Relaxed structures from a DFT study of a stack of Al2O3 on Ga-terminated GaSb(001)

They can include metastable forms and reference structures, such as a clean host or a free molecule. Learned potentials proposed many of the starting structures, and made any amorphous part.

A periodic cell (Al62Ga48H2O104Sb40), relaxed in r2SCAN:
256
Lattice="12.2634 0 0 0 12.2634 0 -0.6517 0.1208 28.6474" pbc="T T T"
Ga 0.924 3.013 0.012
O 9.081 8.479 0.032
Ga 2.506 12.26 -0.003
Ga 2.762 6.546 0.327
Ga 5.933 2.772 0.36
Ga 0.247 8.5 0.361
Ga 7.231 9.113 0.393
Ga 8.482 6.596 0.492
H 7.168 7.522 1.073
Sb 10.742 1.856 1.403
Sb 4.567 7.955 1.669
Sb 4.227 1.36 1.754
Sb 7.431 4.471 1.817
Sb 1.357 10.562 1.759
Sb 7.962 11.113 1.779
Sb 1.63 4.698 1.883
Sb 10.67 7.367 1.921
Ga 11.956 12.216 3.069
Ga 9.171 3.059 3.242
Ga 5.806 6.147 3.213
Ga 6.004 12.151 3.214
Ga 2.993 9.18 3.349
Ga 9.149 9.204 3.275
Ga 3.014 3.02 3.411
Ga -0.08 5.972 3.491
Sb 1.297 1.462 4.733
Sb 7.552 1.499 4.723
Sb 7.514 7.616 4.736
Sb 10.623 10.729 4.836
Sb 4.503 4.594 4.9
Sb 1.473 7.628 4.866
Sb 4.495 10.712 4.872
Sb 10.595 4.495 4.951
Ga 6.086 3.031 6.311
Ga 9.03 6.134 6.345
Ga -0.072 9.198 6.321
Ga 2.903 12.247 6.316
Ga 9.043 12.25 6.322
Ga -0.134 2.95 6.436
Ga 2.947 6.091 6.422
Ga 6.028 9.125 6.37
Sb 4.483 1.533 7.809
Sb 10.642 7.667 7.82
Sb 1.409 4.553 7.924
Sb 7.548 4.55 7.893
Sb 1.414 10.698 7.898
Sb 7.555 10.708 7.884
Sb 10.555 1.456 7.957
Sb 4.476 7.6 7.953
Ga 2.99 3.023 9.406
Ga -0.138 6.134 9.404
Ga 2.888 9.125 9.448
Ga 9.153 9.194 9.367
Ga -0.12 12.21 9.448
Ga 5.997 12.273 9.367
Ga 9.05 3.05 9.477
Ga 5.986 6.007 9.453
Sb 7.644 7.568 10.786
Sb 4.433 10.736 10.837
Sb 1.433 1.519 10.921
Sb 10.617 4.612 10.95
Sb 7.466 1.545 11.017
Sb 10.643 10.683 11.013
Sb 4.477 4.468 11.058
Sb 1.348 7.606 11.063
Ga 6.08 9.155 12.105
Ga -0.054 3.117 12.431
Ga 2.954 12.247 12.441
Ga 9.099 12.295 12.445
Ga 2.899 5.997 12.545
Ga 9.064 6.115 12.486
Ga -0.16 9.171 12.67
Ga 5.943 2.959 12.762
Sb 4.696 7.59 13.649
Sb 7.444 10.677 13.713
Sb 10.655 1.615 13.938
Sb 7.622 4.626 14.131
Sb 1.452 10.8 14.081
Sb 1.393 4.477 14.199
Sb 10.409 7.675 14.201
Sb 4.282 1.356 14.252
Ga 3.415 9.31 15.085
Ga 5.702 11.669 15.406
Ga 0.054 0.344 15.516
Ga 11.835 5.911 15.546
Ga 8.461 9.063 15.492
Ga 9.474 3.344 15.578
Ga 6.275 6.452 15.557
Ga 2.42 2.516 15.866
O 2.374 7.899 16.016
O 4.821 10.107 16.108
O 6.937 8.177 16.248
O 5.972 2.921 16.321
O 10.753 4.587 16.344
O 4.428 5.621 16.304
O -0.356 9.446 16.376
O 6.974 0.079 16.627
O 1.148 1.363 16.593
Al 0.866 8.346 16.839
O 9.031 10.272 16.909
O 8.762 2.328 16.969
H 3.159 3.202 17.022
Al 3.391 6.814 17.016
Al 7.06 1.805 17.09
Al 5.404 4.337 17.104
O 11.313 12.175 17.078
O 0.315 6.704 17.189
Al 10.786 10.498 17.164
O 6.706 5.541 17.308
Al 5.778 8.986 17.398
O 4.242 8.173 17.834
O 11.264 2.468 17.866
Al 11.472 4.168 17.912
Al 7.849 11.234 17.923
O 6.21 10.52 18.256
Al 0.111 1.01 18.353
O 1.572 8.942 18.378
Al 9.735 1.715 18.47
O 0.922 4.289 18.48
O 9.074 6.937 18.504
O 4.588 3.865 18.642
O 2.722 6.21 18.573
Al 7.459 6.434 18.606
O 8.537 0.35 18.741
O 6.433 1.861 18.748
O 1.123 11.737 18.812
O 4.069 0.487 18.89
Al 0.776 6.072 18.869
O 6.536 7.949 18.888
O 11.119 10.14 18.873
O 11.202 5.445 19.095
Al 3.183 8.734 19.118
Al 4.767 2.127 19.174
Al 0.585 10.158 19.197
O 1.53 1.755 19.396
Al 5.144 11.324 19.469
Al 3.683 5.057 19.565
O 3.568 10.381 19.637
Al 2.471 0.229 19.678
O 8.844 2.705 19.682
O 8.324 10.103 19.665
O 11.005 1.053 19.753
Al 10.168 6.654 19.77
Al 1.159 3.351 19.96
Al 7.617 1.301 20.096
O 7.415 5.424 20.115
Al 9.963 9.908 20.14
Al 7.009 9.019 20.173
O 0.749 6.996 20.34
O 2.596 4.185 20.637
O 10.168 8.255 20.604
O 6.123 0.174 20.65
O 4.75 5.946 20.673
O 5.732 10.053 20.781
O 4.193 2.203 20.851
Al 8.06 3.889 20.945
O 3.267 8.267 20.89
O 0.809 9.741 20.852
Al 10.305 1.818 21.247
O 6.894 2.605 21.248
O -0.066 3.558 21.196
O 8.846 0.71 21.448
O 2.673 11.801 21.39
Al 6.461 6.139 21.538
O 10.366 6.08 21.569
Al 3.393 10.11 21.573
O 7.148 7.898 21.659
Al 1.318 7.994 21.659
O 10.504 10.619 21.728
O 9.565 3.461 21.849
Al 3.835 6.868 21.886
Al 5.524 1.865 21.958
Al 10.936 4.502 21.98
Al 3.052 3.128 22.052
Al 6.179 11.294 22.068
O 1.775 1.866 22.218
Al 10.518 7.701 22.221
Al -0.08 10.202 22.297
O 7.312 4.889 22.473
Al 9.202 11.629 22.466
O 7.774 10.533 22.569
O 11.371 1.588 22.708
O 2.293 6.648 22.691
O -0.216 8.405 22.71
Al 1.992 0.278 22.827
O 2.195 9.349 22.825
O 4.659 10.634 22.868
O 5.182 6.566 22.995
O 6.15 0.636 23.109
Al 0.449 2.86 23.063
Al 7.685 8.816 23.133
O 4.505 2.858 23.164
O 1.971 3.967 23.276
O 0.516 11.582 23.287
O 9.285 8.02 23.465
O 11.612 4.295 23.57
O 9.873 12.14 23.974
O 3.293 0.483 24.074
Al 7.814 4.418 24.051
Al 2.08 5.51 24.097
Al 11.599 0.486 24.165
Al 4.237 11.271 24.437
Al 1.941 9.124 24.535
Al 6.945 1.284 24.578
Al 3.997 2.053 24.635
O 8.068 2.719 24.598
O 9.182 5.34 24.619
Al 5.088 5.896 24.614
O 6.908 9.026 24.685
O 0.517 1.813 24.756
Al 9.492 7.017 24.964
O 6.454 4.908 25.142
O 3.577 5.141 25.058
Al 11.347 4.976 25.18
O 2.981 10.344 25.2
O 7.63 12.102 25.199
O 0.815 5.604 25.309
O 2.323 7.583 25.306
O 0.395 9.131 25.414
O 5.456 1.63 25.533
O 11.084 6.789 25.576
Al 9.412 12.007 25.736
O 5.145 7.23 25.759
Al 7.007 10.478 25.827
O 5.357 11.309 25.806
O 11.294 11.822 25.818
O 3.001 2.652 25.904
Al 0.523 7.3 26.037
Al 9.185 2.951 26.115
O 10.744 3.696 26.208
O 8.618 7.834 26.181
Al 1.291 2.329 26.27
Al 6.77 7.805 26.305
Al -0.14 10.446 26.505
O 8.755 10.524 26.484
Al 3.588 7.496 26.577
O 9.201 1.269 26.705
Al 3.179 4.369 26.74
Al 5.168 0.488 26.923
Al 6.562 4.647 26.957
Al 3.013 10.498 26.978
O 6.422 9.311 27.165
O 7.892 3.487 27.251
O 1.412 3.854 27.253
Al 9.288 9.086 27.277
O 1.333 10.959 27.315
O 4.929 3.993 27.436
O 6.968 6.317 27.439
O 3.11 6.042 27.498
O 3.48 8.943 27.483
O 11.003 9.458 27.515
O 3.621 12.104 27.535
O 0.842 1.471 27.795
O 0.687 7.467 27.877
O 6.231 1.298 28.109
Ga 8.106 1.673 28.259

A periodic cell (Al62Ga48H2O104Sb40), relaxed in HSE06:
256
Lattice="12.2634 0 0 0 12.2634 0 -0.6517 0.1208 28.6474" pbc="T T T"
Ga 0.953 3.003 0.027
O 9.088 8.476 0.02
Ga 2.76 6.546 0.326
Ga 5.933 2.764 0.354
Ga 0.238 8.503 0.358
Ga 7.26 9.125 0.388
Ga 8.483 6.596 0.495
H 7.168 7.531 1.091
Sb 10.74 1.85 1.404
Sb 4.567 7.951 1.667
Sb 4.227 1.355 1.752
Sb 7.433 4.464 1.811
Sb 1.36 10.557 1.754
Sb 7.966 11.119 1.797
Sb 1.63 4.698 1.89
Sb 10.662 7.372 1.922
Ga 11.947 12.206 3.058
Ga 9.168 3.05 3.239
Ga 5.804 6.141 3.206
Ga 5.992 12.141 3.218
Ga 2.989 9.168 3.348
Ga 9.142 9.2 3.283
Ga 3.014 3.014 3.414
Ga 12.169 5.967 3.49
Sb 1.291 1.454 4.725
Sb 7.548 1.493 4.719
Sb 7.509 7.608 4.734
Sb 10.623 10.726 4.835
Sb 4.505 4.589 4.898
Sb 1.466 7.619 4.862
Sb 4.486 10.703 4.874
Sb 10.588 4.487 4.951
Ga 6.087 3.026 6.309
Ga 9.028 6.131 6.344
Ga -0.072 9.194 6.319
Ga 2.898 12.246 6.313
Ga 9.043 12.248 6.32
Ga -0.133 2.945 6.432
Ga 2.946 6.086 6.417
Ga 6.027 9.12 6.368
Sb 4.482 1.529 7.805
Sb 10.641 7.664 7.818
Sb 1.408 4.549 7.922
Sb 7.547 4.547 7.892
Sb 4.475 7.597 7.949
Sb 1.413 10.695 7.895
Sb 7.555 10.704 7.881
Sb 10.554 1.454 7.954
Ga 2.993 3.022 9.404
Ga 5.986 6.005 9.45
Ga -0.138 6.132 9.402
Ga 2.888 9.123 9.443
Ga 9.153 9.192 9.365
Ga -0.121 12.206 9.444
Ga 5.998 12.271 9.365
Ga 9.049 3.048 9.474
Sb 7.645 7.566 10.786
Sb 4.436 10.732 10.834
Sb 1.433 1.516 10.914
Sb 10.613 4.613 10.946
Sb 7.468 1.544 11.016
Sb 10.642 10.682 11.011
Sb 4.482 4.467 11.056
Sb 1.351 7.606 11.06
Ga 6.08 9.151 12.106
Ga -0.057 3.114 12.419
Ga 2.957 12.246 12.432
Ga 9.103 12.297 12.446
Ga 2.905 6 12.539
Ga 9.064 6.116 12.489
Ga -0.156 9.173 12.665
Ga 5.95 2.961 12.761
Sb 4.703 7.584 13.656
Sb 7.45 10.674 13.709
Sb 10.661 1.614 13.936
Sb 7.625 4.628 14.138
Sb 1.46 10.8 14.075
Sb 4.292 1.353 14.239
Sb 1.393 4.477 14.176
Sb 10.415 7.68 14.199
Ga 3.428 9.316 15.085
Ga 5.715 11.672 15.405
Ga 0.068 0.347 15.515
Ga 11.848 5.913 15.537
Ga 8.467 9.069 15.495
Ga 9.482 3.342 15.582
Ga 6.28 6.452 15.571
Ga 2.428 2.523 15.844
O 2.395 7.916 16.028
O 4.832 10.111 16.103
O 6.941 8.183 16.246
O 5.982 2.924 16.334
O 10.775 4.582 16.334
O 4.439 5.636 16.316
O -0.344 9.449 16.387
O 6.982 0.084 16.625
O 1.155 1.379 16.579
Al 0.882 8.353 16.844
O 9.044 10.282 16.907
O 8.767 2.334 16.974
H 3.181 3.23 16.985
Al 3.406 6.83 17.028
Al 7.066 1.806 17.101
Al 5.402 4.336 17.11
O 11.332 12.176 17.076
O 0.341 6.705 17.175
Al 10.799 10.504 17.169
O 6.704 5.542 17.317
Al 5.787 8.994 17.402
O 11.263 2.478 17.875
Al 11.49 4.175 17.904
O 4.252 8.186 17.853
Al 7.855 11.242 17.921
O 6.216 10.53 18.259
Al 0.108 1.019 18.354
O 1.585 8.952 18.382
Al 9.731 1.729 18.481
O 0.934 4.294 18.483
O 9.069 6.904 18.521
O 4.584 3.861 18.647
O 2.734 6.216 18.577
Al 7.452 6.425 18.621
O 8.531 0.361 18.743
O 6.428 1.852 18.754
O 1.128 11.751 18.82
O 4.065 0.483 18.904
Al 0.789 6.078 18.862
O 6.551 7.954 18.886
O 11.133 10.147 18.877
O 11.224 5.46 19.076
Al 3.188 8.736 19.136
Al 4.766 2.123 19.18
Al 0.597 10.168 19.196
O 1.52 1.766 19.398
Al 5.149 11.322 19.485
Al 3.683 5.054 19.57
Al 2.465 0.252 19.691
O 8.83 2.709 19.689
O 8.344 10.101 19.657
O 3.577 10.377 19.671
O 10.997 1.067 19.755
Al 10.182 6.648 19.768
Al 1.156 3.36 19.968
Al 7.615 1.306 20.101
O 7.395 5.417 20.128
Al 9.978 9.906 20.141
Al 7.032 9.02 20.169
O 0.76 6.998 20.333
O 2.596 4.185 20.642
O 10.175 8.25 20.594
O 6.103 0.189 20.671
O 4.74 5.951 20.681
O 0.82 9.744 20.85
O 5.772 10.063 20.774
O 4.185 2.202 20.851
O 3.255 8.272 20.909
Al 8.045 3.886 20.957
O -0.069 3.564 21.2
Al 10.298 1.821 21.251
O 6.888 2.596 21.258
O 8.848 0.706 21.447
O 2.641 11.813 21.394
Al 6.452 6.139 21.545
O 10.375 6.079 21.559
Al 3.341 10.123 21.578
O 7.149 7.896 21.66
Al 1.315 7.99 21.656
O 10.51 10.612 21.731
O 9.56 3.463 21.846
Al 5.517 1.835 21.949
Al 3.828 6.87 21.893
Al 10.931 4.5 21.984
Al 3.05 3.126 22.056
Al 6.177 11.286 22.07
O 1.769 1.873 22.222
Al 10.516 7.7 22.211
Al -0.066 10.196 22.299
O 7.3 4.885 22.479
Al 9.207 11.626 22.464
O 7.778 10.532 22.573
O 11.368 1.596 22.71
O 2.289 6.655 22.699
O -0.22 8.401 22.698
Al 1.974 0.287 22.836
O 2.16 9.362 22.833
O 4.638 10.633 22.846
O 5.176 6.566 22.999
O 6.14 0.621 23.119
Al 0.446 2.866 23.062
Al 7.689 8.814 23.13
O 4.497 2.834 23.16
O 1.97 3.971 23.275
O 0.504 11.586 23.287
O 9.286 8.012 23.457
O 11.611 4.299 23.57
O 9.868 12.149 23.971
O 3.279 0.474 24.077
Al 7.798 4.42 24.058
Al 2.074 5.512 24.1
Al 11.593 0.49 24.162
Al 4.232 11.266 24.424
Al 1.931 9.12 24.543
Al 6.932 1.279 24.582
Al 3.99 2.039 24.631
O 8.047 2.721 24.603
O 9.166 5.341 24.614
Al 5.083 5.903 24.62
O 6.909 9.023 24.679
O 0.516 1.812 24.756
Al 9.488 7.012 24.958
O 6.445 4.914 25.15
O 3.572 5.148 25.059
Al 11.343 4.974 25.179
O 2.984 10.334 25.194
O 7.626 12.105 25.206
O 0.808 5.605 25.31
O 2.313 7.581 25.31
O 0.389 9.126 25.419
O 5.443 1.617 25.534
O 11.078 6.782 25.572
Al 9.408 12.012 25.731
O 5.143 7.234 25.765
Al 7.009 10.474 25.816
O 5.355 11.3 25.792
O 11.288 11.821 25.811
O 2.999 2.655 25.896
Al 0.516 7.296 26.043
Al 9.171 2.956 26.11
O 10.725 3.701 26.197
O 8.617 7.834 26.171
Al 1.294 2.328 26.268
Al 6.772 7.807 26.308
Al -0.144 10.448 26.503
O 8.757 10.523 26.468
Al 3.582 7.491 26.577
O 9.194 1.274 26.702
Al 3.178 4.369 26.735
Al 5.168 0.472 26.918
Al 6.557 4.653 26.964
Al 3.011 10.489 26.97
O 6.431 9.316 27.163
O 7.884 3.488 27.253
O 1.415 3.847 27.252
Al 9.286 9.088 27.264
O 1.334 10.958 27.306
O 4.925 3.994 27.441
O 6.972 6.32 27.442
O 3.104 6.039 27.497
O 3.472 8.937 27.48
O 10.999 9.462 27.512
O 3.625 12.088 27.535
O 0.859 1.473 27.799
O 0.678 7.463 27.882
O 6.231 1.29 28.103
Ga 8.103 1.677 28.254
Ga 1.863 12.371 28.64
